Relaxed structures from a DFT study of SiHCl3 adsorbed on Ge(100)-(2×1), with one H on each dimer atom

They can include metastable forms and reference structures, such as a clean host or a free molecule. Learned potentials proposed many of the starting structures, and made any amorphous part.

A slab (Cl3Ge56H25Si), relaxed in r2SCAN+rVV10 with the first 32 atoms held:
85
Lattice="11.3135 0 0 0 11.3135 0 0 0 32" pbc="T T F"
H 3.677 0.849 5.007
H 9.331 0.846 5
H 4.808 1.98 5.007
H 10.467 1.982 5
H 0.846 3.674 5
H 6.505 3.677 5.007
H 1.982 4.811 5
H 7.637 4.808 5.007
H 3.674 6.503 5
H 9.334 6.505 5.007
H 4.811 7.639 5
H 10.465 7.637 5.007
H 0.849 9.334 5.007
H 6.503 9.331 5
H 1.98 10.465 5.007
H 7.639 10.467 5
Ge 2.828 0 5.937
Ge 8.485 0 5.937
Ge 0 2.828 5.937
Ge 5.657 2.828 5.937
Ge 2.828 5.657 5.937
Ge 8.485 5.657 5.937
Ge 0 8.485 5.937
Ge 5.657 8.485 5.937
Ge 1.414 1.414 7.352
Ge 7.071 1.414 7.352
Ge 4.243 4.243 7.352
Ge 9.899 4.243 7.352
Ge 1.414 7.071 7.352
Ge 7.071 7.071 7.352
Ge 4.243 9.899 7.352
Ge 9.899 9.899 7.352
Ge 11.29 0.021 8.757
Ge 2.807 2.85 8.758
Ge 8.506 2.805 8.757
Ge 0.021 5.636 8.758
Ge 5.636 5.68 8.757
Ge 2.852 8.464 8.757
Ge 8.462 8.508 8.76
Ge 5.68 11.291 8.76
Ge 4.244 1.413 10.085
Ge 7.071 4.243 10.081
Ge 9.899 7.072 10.085
Ge 1.414 9.899 10.081
Ge 9.89 1.405 10.252
Ge 1.414 4.242 10.25
Ge 4.251 7.08 10.252
Ge 7.071 9.9 10.26
Ge 5.66 2.828 11.445
Ge 8.482 5.657 11.445
Ge 0 8.489 11.445
Ge 2.829 11.31 11.445
Ge 11.305 2.821 11.697
Ge 2.836 5.665 11.697
Ge 5.662 8.49 11.728
Ge 8.481 11.308 11.729
Ge 1.483 1.331 12.986
Ge 6.983 1.499 13.017
Ge 4.326 4.174 12.986
Ge 9.816 4.312 12.987
Ge 7.161 6.987 13.017
Ge 1.345 7.154 12.987
Ge 9.983 9.809 13.017
Ge 4.158 9.987 13.017
Ge 3.328 2.329 14.232
Ge 10.813 6.157 14.234
Ge 5.084 0.573 14.252
Ge 7.956 3.364 14.264
Ge 6.186 5.124 14.264
Ge 9.056 7.914 14.258
Ge 2.293 9.014 14.264
Ge 0.534 10.784 14.264
H 5.392 0.264 15.724
H 2.955 2.701 15.678
H 8.341 3.001 15.708
H 5.801 5.487 15.708
H 11.188 5.782 15.678
H 8.746 8.223 15.726
H 2.658 8.629 15.708
H 0.172 11.169 15.708
Cl 8.272 11.09 16.433
Cl 5.894 8.713 16.464
Si 7.009 9.99 17.59
H 6.114 10.896 18.316
Cl 8.108 8.91 18.912

A slab (Cl3Ge56H25Si), relaxed in r2SCAN+rVV10 with the first 32 atoms held:
85
Lattice="11.3135 0 0 0 11.3135 0 0 0 32" pbc="T T F"
H 3.677 0.849 5.007
H 9.331 0.846 5
H 4.808 1.98 5.007
H 10.467 1.982 5
H 0.846 3.674 5
H 6.505 3.677 5.007
H 1.982 4.811 5
H 7.637 4.808 5.007
H 3.674 6.503 5
H 9.334 6.505 5.007
H 4.811 7.639 5
H 10.465 7.637 5.007
H 0.849 9.334 5.007
H 6.503 9.331 5
H 1.98 10.465 5.007
H 7.639 10.467 5
Ge 2.828 0 5.937
Ge 8.485 0 5.937
Ge 0 2.828 5.937
Ge 5.657 2.828 5.937
Ge 2.828 5.657 5.937
Ge 8.485 5.657 5.937
Ge 0 8.485 5.937
Ge 5.657 8.485 5.937
Ge 1.414 1.414 7.352
Ge 7.071 1.414 7.352
Ge 4.243 4.243 7.352
Ge 9.899 4.243 7.352
Ge 1.414 7.071 7.352
Ge 7.071 7.071 7.352
Ge 4.243 9.899 7.352
Ge 9.899 9.899 7.352
Ge 11.291 0.022 8.759
Ge 8.508 2.806 8.759
Ge 2.805 2.85 8.757
Ge 0.022 5.633 8.757
Ge 5.636 5.679 8.759
Ge 2.85 8.464 8.758
Ge 8.463 8.507 8.757
Ge 5.679 11.291 8.757
Ge 4.242 1.414 10.081
Ge 7.072 4.243 10.085
Ge 9.899 7.07 10.081
Ge 1.415 9.901 10.085
Ge 9.899 1.414 10.256
Ge 1.411 4.239 10.252
Ge 4.244 7.072 10.253
Ge 7.073 9.902 10.252
Ge 2.83 0.002 11.446
Ge 5.656 2.827 11.442
Ge 8.487 5.658 11.447
Ge 11.312 8.484 11.442
Ge 8.486 0 11.717
Ge 11.312 2.826 11.72
Ge 2.826 5.654 11.705
Ge 5.661 8.489 11.71
Ge 1.499 1.331 13.009
Ge 6.985 1.497 13.004
Ge 4.32 4.16 12.994
Ge 9.817 4.327 13.01
Ge 7.156 6.994 13
Ge 1.332 7.148 12.993
Ge 9.982 9.813 13.003
Ge 4.167 9.984 13
Ge 2.31 9.002 14.25
Ge 0.546 10.761 14.249
Ge 5.125 0.533 14.268
Ge 3.362 2.302 14.265
Ge 7.934 3.374 14.25
Ge 6.175 5.138 14.25
Ge 10.788 6.19 14.265
Ge 9.018 7.953 14.268
H 5.505 0.155 15.71
H 2.988 2.694 15.704
H 8.271 3.014 15.705
H 5.801 5.507 15.696
H 11.181 5.818 15.703
H 8.641 8.332 15.71
H 2.679 8.629 15.695
H 0.186 11.097 15.704
H 10.945 2.446 15.767
Si 10.716 2.217 17.2
Cl 9.283 0.799 17.465
Cl 1.13 1.598 18.071
Cl 10.119 3.952 18.073
